Relaxed crystal structures

Mn2Ni (I4/mmm), no spin, relaxed in r2SCAN:
{"group": "I4/mmm", "cell": {"a": 2.853, "c": 7.798}, "sites": [["Mn", "4e", 0, 0, 0.3202], ["Ni", "2a", 0, 0, 0]]}
